Relaxed structures: Cmcm CaSO4(010) on P4/mbm KAlF4(001)

1 cell of CaSO4(010) on 2 of KAlF4(001), with [001] along [110]; the film is strained by +1.4% and +1.1% in the plane and −0.4% along its normal. The learned potential PET-MAD placed the film on the substrate, for up to three pairs of terminations. DFT then relaxed up to 6 Å on each side of the interface, with the rest of the substrate held and the rest of the film rigid, and the same atoms of each slab alone.

The interface (12 Al, 12 Ca, 48 F, 12 K, 48 O and 12 S atoms), relaxed in r2SCAN+rVV10:
144
Lattice="4.9816 4.9816 0 -4.9816 4.9816 0 0 0 51.2" pbc="T T F"
K -0.01 2.484 6.788
K -0.01 7.466 6.788
F -2.5 2.501 7.442
F 2.482 2.501 7.442
F -0.022 4.974 7.442
F 4.96 4.974 7.442
F -0.959 1.542 9.213
Al 2.48 2.493 9.214
F 0.935 3.437 9.215
F -1.54 4.021 9.234
F 3.441 4.021 9.234
Al -0.011 4.981 9.214
Al 4.971 4.981 9.214
F -3.464 5.946 9.211
F 1.517 5.946 9.211
F -0.959 6.524 9.213
Al 2.48 7.474 9.214
F 0.935 8.418 9.215
F -0.003 0.007 10.986
F 2.476 2.484 10.986
F -0.003 4.989 10.986
F 2.476 7.465 10.986
K 0 2.491 12.296
K -2.491 4.982 12.296
K 2.491 4.982 12.296
K 0 7.472 12.296
F 0 0 13.59
F -2.491 2.491 13.59
F 2.491 2.491 13.59
F 0 4.982 13.59
Al 0 0 15.358
F -0.945 1.546 15.358
Al -2.491 2.491 15.358
Al 2.491 2.491 15.358
F 0.945 3.436 15.358
F -1.546 4.037 15.358
F 3.436 4.037 15.358
Al 0 4.982 15.358
F -3.436 5.926 15.358
F 1.546 5.926 15.358
F -0.945 6.527 15.358
F 0.945 8.417 15.358
F 0 0 17.126
F -2.491 2.491 17.126
F 2.491 2.491 17.126
F 0 4.982 17.126
K 0 2.491 18.42
K -2.491 4.982 18.42
K 2.491 4.982 18.42
K 0 7.472 18.42
F -0.042 5.114 19.735
F -2.363 7.425 19.733
F 2.39 7.464 19.731
F -0.003 9.867 19.729
F 0.951 3.443 21.29
F -0.971 1.522 21.37
F -1.547 4.017 21.427
F -3.458 5.928 21.434
Al 2.475 2.491 21.493
F 3.424 4.027 21.537
Al -0.002 4.967 21.495
Al 4.962 4.975 21.495
Al 2.483 7.455 21.497
F 1.534 5.917 21.551
F 0.962 8.435 21.594
F -0.993 6.481 21.669
F -0.043 0.092 23.263
F -2.394 2.457 23.265
F 2.322 2.545 23.255
F 0.044 4.808 23.258
K -2.491 4.994 23.73
K 2.487 4.986 24.013
O -1.67 4.147 26.189
O -3.399 5.88 26.175
Ca -0.044 2.524 26.879
S -2.539 5.017 26.988
O 1.605 4.157 27.094
O 3.288 5.872 27.095
O -3.392 4.172 27.885
S 2.444 5.016 27.945
O -1.692 5.866 27.886
Ca -0.049 7.509 28.258
O 1.591 5.853 28.845
O 3.292 4.184 28.854
O 0.796 1.688 29.136
O -0.898 3.368 29.135
S -0.051 2.528 30.007
Ca -2.542 5.018 29.994
O -0.921 6.707 30.326
O 0.82 8.31 30.326
O -0.884 1.685 30.9
O 0.782 3.371 30.9
Ca 2.441 5.018 31.16
S -0.051 7.508 31.217
O 0.75 6.621 32.077
O -0.851 8.395 32.078
O -1.743 4.133 32.232
O -3.339 5.904 32.23
Ca -0.05 2.528 33.08
S -2.542 5.02 33.101
O 1.561 4.224 33.403
O 3.32 5.811 33.403
O -3.423 4.226 33.982
O -1.66 5.814 33.981
S 2.441 5.018 34.287
Ca -0.048 7.51 34.305
O 3.241 4.131 35.156
O 1.64 5.905 35.157
O 0.747 1.642 35.31
O -0.849 3.414 35.309
S -0.051 2.529 36.18
Ca -2.541 5.019 36.158
O -0.93 6.715 36.481
O 0.83 8.301 36.481
O -0.932 1.735 37.06
O 0.831 3.323 37.06
Ca 2.442 5.019 37.383
S -0.05 7.509 37.365
O 0.75 6.621 38.234
O -0.851 8.395 38.235
O -1.743 4.133 38.389
O -3.339 5.904 38.387
Ca -0.05 2.53 39.295
S -2.542 5.019 39.251
O 1.611 4.171 39.562
O 3.273 5.863 39.562
O -3.414 4.216 40.141
O -1.67 5.823 40.141
S 2.442 5.017 40.447
Ca -0.049 7.509 40.516
O 3.289 4.179 41.322
O 1.594 5.855 41.322
O 0.802 1.69 41.587
O -0.9 3.365 41.585
Ca -2.54 5.019 42.209
S -0.05 2.528 42.49
O -0.9 6.661 42.668
O 0.805 8.353 42.669
O -0.897 1.669 43.329
O 0.795 3.389 43.33
Ca 2.443 5.02 43.505
S -0.049 7.508 43.577
O 0.816 6.635 44.376
O -0.918 8.383 44.371

The strained slab of Cmcm CaSO4(010) alone (12 Ca, 48 O and 12 S atoms), relaxed in r2SCAN+rVV10:
72
Lattice="4.9816 4.9816 0 -4.9816 4.9816 0 0 0 32" pbc="T T F"
O -1.683 4.146 6.858
O -3.417 5.894 6.862
Ca -0.057 2.531 7.727
S -2.549 5.019 7.657
O 1.585 4.162 7.903
O 3.278 5.88 7.902
O -3.4 4.173 8.565
O -1.694 5.864 8.564
S 2.433 5.021 8.742
Ca -0.057 7.511 9.025
O 3.285 4.183 9.645
O 1.582 5.858 9.647
O 0.79 1.69 9.91
O -0.906 3.365 9.909
Ca -2.548 5.02 10.719
S -0.058 2.528 10.784
O -0.93 6.707 11.093
O 0.812 8.317 11.093
O -0.889 1.683 11.669
O 0.773 3.375 11.669
Ca 2.433 5.022 11.937
S -0.059 7.512 11.983
O 0.742 6.624 12.844
O -0.859 8.398 12.845
O -1.752 4.136 12.998
O -3.348 5.907 12.997
Ca -0.059 2.531 13.847
S -2.55 5.023 13.868
O 1.552 4.228 14.169
O 3.312 5.814 14.169
O -3.431 4.229 14.748
O -1.668 5.817 14.748
S 2.432 5.021 15.053
Ca -0.057 7.513 15.072
O 3.233 4.134 15.922
O 1.632 5.908 15.923
O 0.739 1.645 16.077
O -0.857 3.417 16.075
S -0.059 2.532 16.946
Ca -2.549 5.022 16.925
O -0.938 6.718 17.248
O 0.821 8.304 17.247
O -0.94 1.738 17.827
O 0.822 3.326 17.826
Ca 2.434 5.022 18.15
S -0.058 7.512 18.132
O 0.742 6.624 19
O -0.859 8.398 19.001
O -1.752 4.136 19.155
O -3.348 5.907 19.154
S -2.55 5.022 20.017
Ca -0.058 2.533 20.062
O 1.603 4.174 20.328
O 3.265 5.866 20.329
O -3.422 4.22 20.907
O -1.678 5.826 20.907
S 2.433 5.02 21.214
Ca -0.057 7.512 21.282
O 3.281 4.182 22.088
O 1.586 5.858 22.089
O 0.793 1.693 22.353
O -0.909 3.368 22.351
Ca -2.548 5.022 22.975
S -0.058 2.531 23.256
O -0.909 6.664 23.434
O 0.797 8.356 23.435
O -0.905 1.672 24.096
O 0.786 3.392 24.096
Ca 2.434 5.023 24.272
S -0.058 7.511 24.343
O 0.808 6.638 25.142
O -0.926 8.386 25.138
